Relaxed structures from a DFT study of Ti(OiPr)4 adsorbed on hydroxylated bixbyite Y2O3(111), with 3.1 bridging OH per nm²

They can include metastable forms and reference structures, such as a clean host or a free molecule. Learned potentials proposed many of the starting structures, and made any amorphous part.

A slab (C12H40O82TiY48), relaxed in r2SCAN+rVV10 with the first 49 atoms held:
183
Lattice="14.9658 0 0 -7.4829 12.9608 0 0 0 35" pbc="T T F"
H -1.825 3.313 5.002
H 5.525 9.718 5.001
H -3.696 12.884 5
H 0.259 6.599 5.153
H -1.896 9.438 5.152
H 1.629 9.884 5.155
O -1.912 3.443 5.949
O 5.454 9.578 5.948
O -3.539 12.895 5.947
O 0.044 6.606 6.089
O -1.782 9.615 6.089
O 1.737 9.692 6.09
O 3.625 6.319 6.573
O -3.821 6.657 6.573
O 0.195 12.936 6.573
O 10.947 0.073 6.771
O 9.253 3.142 6.771
O 2.075 3.438 6.77
O 5.58 3.372 6.772
O 7.615 6.438 6.772
O 9.425 9.44 6.77
Y -1.958 5.545 7.085
Y 3.656 8.487 7.086
Y -1.699 11.879 7.085
Y 3.739 2.058 7.239
Y 7.326 2.067 7.162
Y 11.31 2.204 7.24
Y 9.509 5.306 7.162
Y 5.612 5.577 7.162
Y 7.397 8.688 7.24
Y 1.765 5.472 7.426
Y -0.001 8.637 7.362
Y -3.624 8.691 7.426
Y 1.857 11.748 7.427
Y 0.221 2.395 7.503
Y -5.519 11.567 7.505
Y 5.295 11.95 7.504
O 1.839 0.818 7.775
O 13.335 1.179 7.775
O 7.274 10.954 7.776
O 5.481 0.798 8.087
O 11.531 4.343 8.086
O -0.264 4.528 8.118
O 5.435 7.81 8.087
O 3.69 10.464 8.118
O -3.429 10.92 8.118
O -1.657 7.545 8.301
O 1.773 7.75 8.301
O -0.12 10.617 8.302
O 7.574 2.306 9.326
O 5.697 5.223 9.323
O 9.165 5.38 9.313
O 11.011 1.919 9.49
O 3.652 2.455 9.49
O 7.781 8.578 9.472
O 2.06 5.154 9.648
O -4.04 8.6 9.635
O 0.228 2.153 9.721
O -5.743 11.684 9.727
O 5.507 12.077 9.725
O 1.988 12.157 9.654
Y 2.097 0.95 10.095
Y 13.092 1.341 10.096
Y 7.251 10.661 10.106
Y 5.625 1.338 10.211
Y 10.974 4.175 10.191
Y 5.84 7.415 10.186
Y 0.007 4.331 10.306
Y -3.749 10.787 10.312
Y 3.732 10.795 10.31
Y 7.484 4.303 10.399
Y 9.113 1.213 10.549
Y 3.979 4.436 10.521
Y 1.871 7.307 10.533
Y 9.346 7.29 10.48
Y -2.101 7.678 10.529
Y 0.216 10.935 10.534
O -0.217 6.492 10.903
O 1.968 9.534 10.908
O -1.762 9.9 10.906
O 4.008 0.021 10.977
O 12.934 3.475 10.98
O 5.495 9.45 11.004
O 7.193 0.049 11.216
O 11.315 6.184 11.18
O 3.938 6.706 11.189
O 9.268 3.382 11.439
O 7.395 6.339 11.384
O 5.814 3.204 11.489
O 13.188 0.856 12.324
O 1.614 1.121 12.325
O 7.617 10.98 12.346
O 0.277 4.122 12.497
O -4.083 10.657 12.506
O 3.803 11.153 12.49
O 3.442 4.302 12.645
O 9.482 7.85 12.579
O 9.474 0.855 12.694
O 1.638 7.491 12.843
O -1.839 7.793 12.844
O 0.173 10.608 12.877
Y -2.018 9.998 13.139
Y -1.729 3.159 13.166
Y -0.192 6.239 13.155
Y 2.2 9.685 13.165
Y 5.636 9.862 13.205
Y -3.903 12.912 13.17
Y 7.475 12.956 13.275
Y 3.632 6.478 13.403
Y -3.731 6.582 13.402
Y 7.647 6.59 13.528
Y 0.101 12.757 13.508
Y 11.331 0.127 13.552
Y 1.913 3.082 13.568
Y 9.438 3.067 13.647
Y 9.174 9.733 13.571
Y 5.356 3.394 13.662
O -1.995 12.154 13.751
O -2.066 5.184 13.864
O 9.4 5.286 13.893
O 5.685 5.576 13.89
O 4.018 8.593 13.875
O 3.746 1.958 14.092
O 11.421 2.317 14.051
O 7.285 8.682 14.101
O 7.337 2.131 14.216
O -0.052 2.03 14.554
O 1.7 5.262 14.646
O 2.183 11.735 14.613
O 5.747 11.914 14.555
O -5.705 11.987 14.553
O -3.873 8.762 14.679
H -0.315 2.049 15.478
H 5.82 11.698 15.488
H 1.932 11.834 15.534
H -5.579 12.213 15.478
H 1.654 5.372 15.599
H -3.699 8.77 15.624
H -0.375 10.376 15.711
O 7.384 0.095 15.946
H 11.4 4.292 15.903
H -1.984 11.126 15.861
O 9.099 2.816 16.029
O 5.909 3.243 16.047
H 4.011 5.142 15.966
Ti 7.386 2.024 16.115
C -1.073 10.868 16.401
H 11.547 1.838 16.453
H 10.044 5.238 16.536
H 6.343 5.849 16.478
H 3.382 3.6 16.585
C 10.744 4.434 16.765
C 4.003 4.466 16.823
C -0.432 12.125 16.976
C 9.993 3.156 17.095
C 5.422 4.025 17.128
H -1.301 10.168 17.209
H 1.481 11.123 17.246
C 10.939 1.994 17.348
C 6.344 5.211 17.366
H 10.378 1.083 17.567
H 11.355 4.725 17.624
H 7.365 4.867 17.554
H -1.162 12.606 17.634
H 3.569 4.998 17.673
C 0.795 11.768 17.804
O 7.347 1.951 17.97
H 9.377 3.325 17.985
H 5.4 3.398 18.023
H 1.319 12.671 18.108
H 11.593 2.208 18.196
H 6.012 5.801 18.223
H 0.5 11.22 18.703
H 5.046 1.591 19.188
C 7.136 2.153 19.341
H 6.949 3.227 19.505
H 6.109 0.301 19.769
C 5.913 1.374 19.815
H 9.249 2.305 19.827
H 8.559 0.693 20.07
C 8.363 1.763 20.159
H 5.669 1.633 20.848
H 8.196 1.992 21.214

A slab (C12H40O82TiY48), relaxed in r2SCAN+rVV10 with the first 49 atoms held:
183
Lattice="14.9658 0 0 -7.4829 12.9608 0 0 0 35" pbc="T T F"
H -1.825 3.313 5.002
H 5.525 9.718 5.001
H -3.696 12.884 5
H 0.259 6.599 5.153
H -1.896 9.438 5.152
H 1.629 9.884 5.155
O -1.912 3.443 5.949
O 5.454 9.578 5.948
O -3.539 12.895 5.947
O 0.044 6.606 6.089
O -1.782 9.615 6.089
O 1.737 9.692 6.09
O 3.625 6.319 6.573
O -3.821 6.657 6.573
O 0.195 12.936 6.573
O 10.947 0.073 6.771
O 9.253 3.142 6.771
O 2.075 3.438 6.77
O 5.58 3.372 6.772
O 7.615 6.438 6.772
O 9.425 9.44 6.77
Y -1.958 5.545 7.085
Y 3.656 8.487 7.086
Y -1.699 11.879 7.085
Y 3.739 2.058 7.239
Y 7.326 2.067 7.162
Y 11.31 2.204 7.24
Y 9.509 5.306 7.162
Y 5.612 5.577 7.162
Y 7.397 8.688 7.24
Y 1.765 5.472 7.426
Y -0.001 8.637 7.362
Y -3.624 8.691 7.426
Y 1.857 11.748 7.427
Y 0.221 2.395 7.503
Y -5.519 11.567 7.505
Y 5.295 11.95 7.504
O 1.839 0.818 7.775
O 13.335 1.179 7.775
O 7.274 10.954 7.776
O 5.481 0.798 8.087
O 11.531 4.343 8.086
O -0.264 4.528 8.118
O 5.435 7.81 8.087
O 3.69 10.464 8.118
O -3.429 10.92 8.118
O -1.657 7.545 8.301
O 1.773 7.75 8.301
O -0.12 10.617 8.302
O 7.586 2.318 9.32
O 5.719 5.245 9.312
O 9.179 5.406 9.327
O 11.014 1.929 9.489
O 3.64 2.446 9.472
O 7.796 8.57 9.494
O 2.05 5.162 9.634
O 1.983 12.161 9.646
O 0.233 2.144 9.726
O -4.044 8.595 9.658
O -5.733 11.686 9.725
O 5.501 12.079 9.722
Y 2.104 0.945 10.105
Y 13.094 1.339 10.096
Y 7.255 10.663 10.098
Y 5.618 1.348 10.187
Y 10.99 4.195 10.207
Y 5.861 7.413 10.194
Y 0.013 4.32 10.31
Y -3.736 10.789 10.312
Y 3.725 10.798 10.304
Y 7.492 4.325 10.396
Y 9.127 1.221 10.514
Y 3.975 4.447 10.479
Y 1.881 7.301 10.528
Y -2.102 7.673 10.538
Y 0.213 10.925 10.535
Y 9.354 7.278 10.557
O -0.213 6.484 10.906
O 1.965 9.526 10.904
O -1.76 9.89 10.913
O 4.029 0.028 11.005
O 12.941 3.465 10.982
O 5.485 9.462 10.978
O 7.18 0.051 11.188
O 11.324 6.189 11.229
O 3.949 6.707 11.181
O 5.768 3.238 11.38
O 7.397 6.327 11.444
O 9.28 3.42 11.468
O 13.198 0.838 12.321
O 1.646 1.105 12.347
O 7.631 10.99 12.325
O 0.294 4.099 12.503
O -4.08 10.666 12.493
O 3.769 11.138 12.495
O 9.514 0.813 12.633
O 3.42 4.288 12.579
O 9.492 7.761 12.708
O 1.65 7.476 12.845
O -1.803 7.795 12.88
O 0.175 10.633 12.853
Y -0.163 6.213 13.139
Y -1.743 3.135 13.173
Y 2.173 9.675 13.152
Y 5.608 9.883 13.163
Y -2.007 10.015 13.169
Y -3.88 12.905 13.205
Y -7.475 12.953 13.278
Y 3.644 6.441 13.406
Y 0.048 12.872 13.41
Y 5.426 3.331 13.526
Y -3.626 6.653 13.519
Y 11.344 0.117 13.551
Y 9.336 2.927 13.637
Y 1.946 3.076 13.569
Y 9.188 9.738 13.556
Y 7.579 6.626 13.66
O 7.279 2.142 13.848
O -2.017 5.168 13.824
O 5.669 5.501 13.918
O 4.02 8.583 13.867
O -1.975 12.137 13.878
O 11.399 2.272 14.048
O 7.242 8.727 14.03
O 3.8 1.965 14.099
O 9.38 5.223 14.209
O -0.049 2.027 14.553
O -3.765 8.957 14.628
O 5.746 11.902 14.551
O -5.708 11.97 14.558
O 1.823 5.23 14.678
O 2.075 11.849 14.666
H -0.302 2.03 15.48
H 5.85 11.673 15.478
H -5.564 12.144 15.492
H 1.74 5.356 15.627
H -3.716 8.767 15.568
H 2.026 11.706 15.615
O 11.124 6.275 15.91
H 5.726 7.937 15.926
H 8.588 0.73 16.022
O 9.32 3.381 16.044
O 8.027 6.489 16.022
H -1.932 6.951 15.989
Ti 9.508 5.289 16.117
H -1.95 4.516 16.273
H 7.918 9.179 16.276
H 11.045 1.387 16.373
H 7.308 1.796 16.616
H 5.487 6.383 16.737
C -2.663 6.488 16.674
C 5.935 7.374 16.839
C 8.277 1.362 16.86
C 9.317 2.441 17.113
C -2.09 5.162 17.142
C 7.43 7.251 17.074
C 8.116 8.604 17.184
C 10.706 1.851 17.303
H 9.194 8.473 17.309
H -3.244 8.434 17.459
H 11.425 2.631 17.553
H -1.13 5.312 17.643
H 8.177 0.723 17.742
H 5.467 7.887 17.683
H 12.188 4.688 17.843
C -2.927 7.452 17.82
H 9.043 2.981 18.023
O 9.503 5.265 17.968
H 7.597 6.708 18.006
H 7.734 9.157 18.046
H 10.7 1.108 18.105
H -2.023 7.597 18.415
H -3.715 7.059 18.462
H 7.133 5.08 19.116
C 9.278 5.357 19.348
H 7.993 3.633 19.648
H 9.234 6.428 19.613
C 7.947 4.72 19.746
H 10.518 3.666 19.847
H 11.373 5.215 19.904
C 10.427 4.72 20.122
H 7.712 4.957 20.786
H 10.246 4.782 21.197

A slab (C12H40O82TiY48), relaxed in r2SCAN+rVV10 with the first 49 atoms held:
183
Lattice="14.9658 0 0 -7.4829 12.9608 0 0 0 35" pbc="T T F"
H -1.825 3.313 5.002
H 5.525 9.718 5.001
H -3.696 12.884 5
H 0.259 6.599 5.153
H -1.896 9.438 5.152
H 1.629 9.884 5.155
O -1.912 3.443 5.949
O 5.454 9.578 5.948
O -3.539 12.895 5.947
O 0.044 6.606 6.089
O -1.782 9.615 6.089
O 1.737 9.692 6.09
O 3.625 6.319 6.573
O -3.821 6.657 6.573
O 0.195 12.936 6.573
O 10.947 0.073 6.771
O 9.253 3.142 6.771
O 2.075 3.438 6.77
O 5.58 3.372 6.772
O 7.615 6.438 6.772
O 9.425 9.44 6.77
Y -1.958 5.545 7.085
Y 3.656 8.487 7.086
Y -1.699 11.879 7.085
Y 3.739 2.058 7.239
Y 7.326 2.067 7.162
Y 11.31 2.204 7.24
Y 9.509 5.306 7.162
Y 5.612 5.577 7.162
Y 7.397 8.688 7.24
Y 1.765 5.472 7.426
Y -0.001 8.637 7.362
Y -3.624 8.691 7.426
Y 1.857 11.748 7.427
Y 0.221 2.395 7.503
Y -5.519 11.567 7.505
Y 5.295 11.95 7.504
O 1.839 0.818 7.775
O 13.335 1.179 7.775
O 7.274 10.954 7.776
O 5.481 0.798 8.087
O 11.531 4.343 8.086
O -0.264 4.528 8.118
O 5.435 7.81 8.087
O 3.69 10.464 8.118
O -3.429 10.92 8.118
O -1.657 7.545 8.301
O 1.773 7.75 8.301
O -0.12 10.617 8.302
O 7.58 2.302 9.323
O 5.701 5.23 9.318
O 9.171 5.382 9.311
O 11.013 1.92 9.493
O 3.648 2.451 9.485
O 7.782 8.58 9.473
O 2.056 5.157 9.644
O -4.038 8.601 9.635
O 0.23 2.152 9.723
O -5.742 11.684 9.728
O 5.505 12.077 9.726
O 1.986 12.159 9.657
Y 2.098 0.948 10.098
Y 13.092 1.341 10.099
Y 7.25 10.661 10.107
Y 5.625 1.338 10.204
Y 10.977 4.175 10.194
Y 5.841 7.416 10.188
Y 0.011 4.328 10.309
Y -3.748 10.787 10.311
Y 3.73 10.796 10.313
Y 7.489 4.305 10.388
Y 3.977 4.441 10.502
Y 1.873 7.308 10.535
Y 9.347 7.29 10.48
Y -2.102 7.678 10.527
Y 0.216 10.94 10.54
Y 9.115 1.216 10.553
O -0.218 6.49 10.904
O 1.964 9.533 10.915
O -1.761 9.901 10.905
O 4.014 0.019 10.983
O 12.938 3.475 10.984
O 5.493 9.452 11.006
O 7.186 0.056 11.225
O 11.317 6.184 11.181
O 3.936 6.71 11.184
O 5.81 3.209 11.448
O 9.268 3.387 11.441
O 7.402 6.339 11.38
O 13.188 0.854 12.327
O 1.617 1.111 12.328
O 7.617 10.978 12.348
O 0.283 4.129 12.51
O -4.081 10.654 12.503
O 3.794 11.152 12.497
O 3.434 4.297 12.616
O 9.485 7.85 12.579
O 9.473 0.854 12.698
O -1.836 7.791 12.842
O 1.634 7.484 12.856
O 0.171 10.621 12.881
Y -0.199 6.245 13.145
Y -2.018 9.995 13.138
Y -1.726 3.158 13.171
Y 2.193 9.685 13.172
Y 5.632 9.86 13.207
Y -3.896 12.9 13.175
Y 7.475 12.954 13.279
Y 3.638 6.471 13.411
Y -3.729 6.58 13.406
Y 7.654 6.59 13.525
Y 0.096 12.781 13.516
Y 11.326 0.129 13.559
Y 1.925 3.074 13.567
Y 5.355 3.402 13.606
Y 9.173 9.733 13.569
Y 9.434 3.076 13.658
O -1.996 12.124 13.809
O -2.062 5.185 13.868
O 9.412 5.295 13.912
O 5.689 5.582 13.858
O 4.014 8.593 13.878
O 11.423 2.315 14.049
O 3.758 1.948 14.075
O 7.285 8.681 14.1
O 7.338 2.201 14.182
O -0.047 2.03 14.555
O 2.152 11.752 14.632
O 5.742 11.911 14.559
O -5.702 11.984 14.556
O 1.823 5.227 14.692
O -3.866 8.762 14.678
H -0.303 2.048 15.481
H 5.82 11.696 15.492
H -5.571 12.195 15.483
H 1.72 5.356 15.638
H -3.717 8.769 15.627
H 1.95 11.818 15.569
O 7.308 0.213 15.895
O 5.788 3.276 15.937
H 11.484 4.003 15.928
H 4.05 4.321 15.872
H -0.745 11.229 15.949
O 9.048 2.804 16.03
Ti 7.276 2.115 16.108
H -2.705 12.622 16.255
H 11.387 1.5 16.362
H 5.801 5.879 16.451
C 4.789 4.001 16.631
C -0.682 12.08 16.647
H 10.277 5.048 16.691
C 10.884 4.152 16.828
H 3.667 2.234 17.098
C 9.992 2.953 17.094
C -2.094 12.377 17.125
C 5.386 5.254 17.244
C 10.78 1.662 17.257
H 10.101 0.817 17.397
H 1.226 11.334 17.37
C 4.058 3.111 17.619
H -2.522 11.509 17.634
H 11.556 4.307 17.677
H 5.388 0.262 17.813
H 4.625 5.826 17.78
C 0.281 11.712 17.767
H 6.18 4.987 17.942
O 7.236 2.09 17.965
H 9.428 3.134 18.011
H 11.441 1.722 18.126
H 3.229 3.653 18.081
H 4.74 2.779 18.401
H -0.144 10.931 18.401
H 0.497 12.585 18.38
H 8.165 4.205 19.246
C 7.536 2.124 19.335
H 8.546 1.702 19.473
H 6.55 0.243 19.829
C 7.541 3.556 19.862
H 6.526 3.96 19.865
H 5.545 1.678 20.06
C 6.559 1.282 20.151
H 7.92 3.581 20.886
H 6.839 1.312 21.207

A slab (C12H40O82TiY48), relaxed in r2SCAN+rVV10 with the first 49 atoms held:
183
Lattice="14.9658 0 0 -7.4829 12.9608 0 0 0 35" pbc="T T F"
H -1.825 3.313 5.002
H 5.525 9.718 5.001
H -3.696 12.884 5
H 0.259 6.599 5.153
H -1.896 9.438 5.152
H 1.629 9.884 5.155
O -1.912 3.443 5.949
O 5.454 9.578 5.948
O -3.539 12.895 5.947
O 0.044 6.606 6.089
O -1.782 9.615 6.089
O 1.737 9.692 6.09
O 3.625 6.319 6.573
O -3.821 6.657 6.573
O 0.195 12.936 6.573
O 10.947 0.073 6.771
O 9.253 3.142 6.771
O 2.075 3.438 6.77
O 5.58 3.372 6.772
O 7.615 6.438 6.772
O 9.425 9.44 6.77
Y -1.958 5.545 7.085
Y 3.656 8.487 7.086
Y -1.699 11.879 7.085
Y 3.739 2.058 7.239
Y 7.326 2.067 7.162
Y 11.31 2.204 7.24
Y 9.509 5.306 7.162
Y 5.612 5.577 7.162
Y 7.397 8.688 7.24
Y 1.765 5.472 7.426
Y -0.001 8.637 7.362
Y -3.624 8.691 7.426
Y 1.857 11.748 7.427
Y 0.221 2.395 7.503
Y -5.519 11.567 7.505
Y 5.295 11.95 7.504
O 1.839 0.818 7.775
O 13.335 1.179 7.775
O 7.274 10.954 7.776
O 5.481 0.798 8.087
O 11.531 4.343 8.086
O -0.264 4.528 8.118
O 5.435 7.81 8.087
O 3.69 10.464 8.118
O -3.429 10.92 8.118
O -1.657 7.545 8.301
O 1.773 7.75 8.301
O -0.12 10.617 8.302
O 7.573 2.302 9.311
O 5.699 5.244 9.301
O 9.171 5.385 9.301
O 11.023 1.922 9.481
O 3.634 2.437 9.479
O 7.779 8.579 9.471
O 2.037 5.163 9.64
O -4.036 8.61 9.645
O 1.98 12.159 9.646
O 0.236 2.141 9.737
O -5.721 11.676 9.741
O 5.501 12.08 9.729
Y 2.104 0.938 10.109
Y 13.094 1.339 10.107
Y 7.25 10.662 10.106
Y 5.617 1.343 10.197
Y 10.996 4.186 10.186
Y 5.837 7.42 10.185
Y 0.006 4.319 10.32
Y 7.482 4.316 10.349
Y -3.72 10.777 10.343
Y 3.726 10.795 10.316
Y 9.123 1.217 10.5
Y 3.962 4.451 10.473
Y 1.865 7.31 10.541
Y 9.343 7.288 10.468
Y -2.105 7.673 10.531
Y 0.212 10.955 10.551
O -0.23 6.477 10.917
O 1.953 9.538 10.924
O -1.731 9.877 10.909
O 4.031 0.016 11.046
O 12.935 3.467 11.005
O 5.486 9.456 10.993
O 7.172 0.081 11.239
O 11.313 6.183 11.179
O 3.935 6.714 11.179
O 5.767 3.249 11.357
O 9.28 3.39 11.387
O 7.382 6.319 11.383
O 13.197 0.865 12.343
O 7.609 10.981 12.327
O 1.668 1.089 12.366
O 0.283 4.109 12.527
O 9.459 7.827 12.549
O 3.791 11.144 12.502
O 9.538 0.833 12.615
O 3.423 4.305 12.576
O -3.966 10.657 12.583
O 1.628 7.472 12.847
O -1.845 7.784 12.871
O 0.171 10.71 12.865
Y -1.754 3.151 13.212
Y -0.202 6.222 13.151
Y 2.178 9.698 13.174
Y -1.916 9.932 13.197
Y 5.624 9.856 13.196
Y -3.939 12.912 13.226
Y 7.486 12.941 13.296
Y 3.641 6.454 13.413
Y -3.769 6.566 13.429
Y 9.37 3.071 13.535
Y 5.452 3.363 13.497
Y 7.637 6.579 13.533
Y 0.19 12.946 13.501
Y 11.362 0.138 13.557
Y 1.959 3.091 13.569
Y 9.175 9.706 13.559
O 7.341 2.238 13.828
O -2.07 5.187 13.867
O 9.377 5.259 13.922
O 5.694 5.523 13.917
O 3.998 8.589 13.866
O 3.849 1.968 14.035
O 11.366 2.306 14.095
O 7.268 8.671 14.067
O -1.978 12.109 14.165
O -5.75 11.947 14.487
O -0.043 2.035 14.554
O 2.157 11.85 14.608
O 5.751 11.898 14.555
O 1.864 5.216 14.697
O -4.129 8.553 14.721
H 0.576 8.378 14.944
H -5.242 12.05 15.307
H -0.267 2.033 15.489
H -3.647 8.812 15.51
H 5.865 11.677 15.483
H 1.869 11.819 15.523
H 1.768 5.344 15.645
H -1.654 7.251 15.599
O -1.54 9.961 15.622
H 1.09 9.849 15.817
C 0.598 8.878 15.922
H 9.458 1.533 16.048
Ti -1.86 11.844 16.03
O -0.244 12.878 15.975
H 7.95 2.472 16.192
O -3.649 12.464 16.213
H 1.926 1.402 16.334
C -0.814 9.06 16.458
C -1.531 7.726 16.577
H 1.201 8.259 16.59
C 8.616 1.78 16.707
H 3.502 2.056 16.786
H -2.523 7.841 17.018
C 7.868 0.521 17.11
C 2.686 1.415 17.122
H -6.262 12.084 17.079
H -0.961 7.047 17.216
H 2.25 12.369 17.262
C 3.186 0.002 17.378
H -0.742 9.505 17.454
H 9.033 2.265 17.593
H 7.073 0.802 17.81
H -5.084 11 17.836
C -5.433 12.032 17.79
C 1.315 12.5 17.814
H 0.833 11.531 17.94
O -1.709 11.568 17.863
H 2.24 1.833 18.029
H 3.922 0.027 18.189
H -5.818 12.313 18.773
H 1.586 12.879 18.802
H -2.79 9.392 18.853
C -1.573 11.149 19.191
H -0.625 10.592 19.286
C -2.708 10.207 19.574
H -3.656 10.747 19.593
H 6.811 0.034 19.885
C -1.503 12.339 20.141
H -2.428 12.918 20.093
H -2.536 9.778 20.564
H -1.366 11.996 21.168

The free adsorbate (C12H28O4Ti), relaxed in r2SCAN+rVV10:
45
C12H28O4Ti
Ti 0.152 0.053 -0.103
C 3.588 1.226 0.157
C 2.506 1.894 -0.676
C 3.032 2.408 -2.004
O 1.463 0.971 -0.934
H 3.17 0.842 1.088
H 4.019 0.39 -0.398
H 4.384 1.934 0.395
H 2.086 2.738 -0.109
H 3.443 1.58 -2.586
H 2.23 2.869 -2.581
H 3.818 3.149 -1.846
C -1.223 -1.037 3.014
C 0.149 -0.389 2.928
C 1.18 -1.099 3.788
O 0.598 -0.393 1.586
H -1.932 -0.51 2.373
H -1.163 -2.079 2.689
H -1.598 -1.017 4.039
H 0.07 0.658 3.253
H 2.155 -0.622 3.687
H 0.886 -1.074 4.839
H 1.272 -2.141 3.475
C -0.285 -3.656 -0.226
C -1.077 -2.529 -0.868
C -1.696 -2.938 -2.193
O -0.22 -1.422 -1.092
H -0.93 -4.509 -0.007
H 0.509 -3.981 -0.901
H 0.173 -3.315 0.704
H -1.882 -2.222 -0.181
H -0.911 -3.235 -2.891
H -2.247 -2.105 -2.63
H -2.381 -3.778 -2.058
C -2.861 1.247 -1.836
C -2.184 1.963 -0.679
C -1.384 3.172 -1.134
O -1.34 1.059 0.005
H -3.563 1.911 -2.345
H -3.406 0.373 -1.477
H -2.111 0.914 -2.557
H -2.949 2.287 0.04
H -2.031 3.899 -1.629
H -0.906 3.656 -0.282
H -0.607 2.86 -1.835
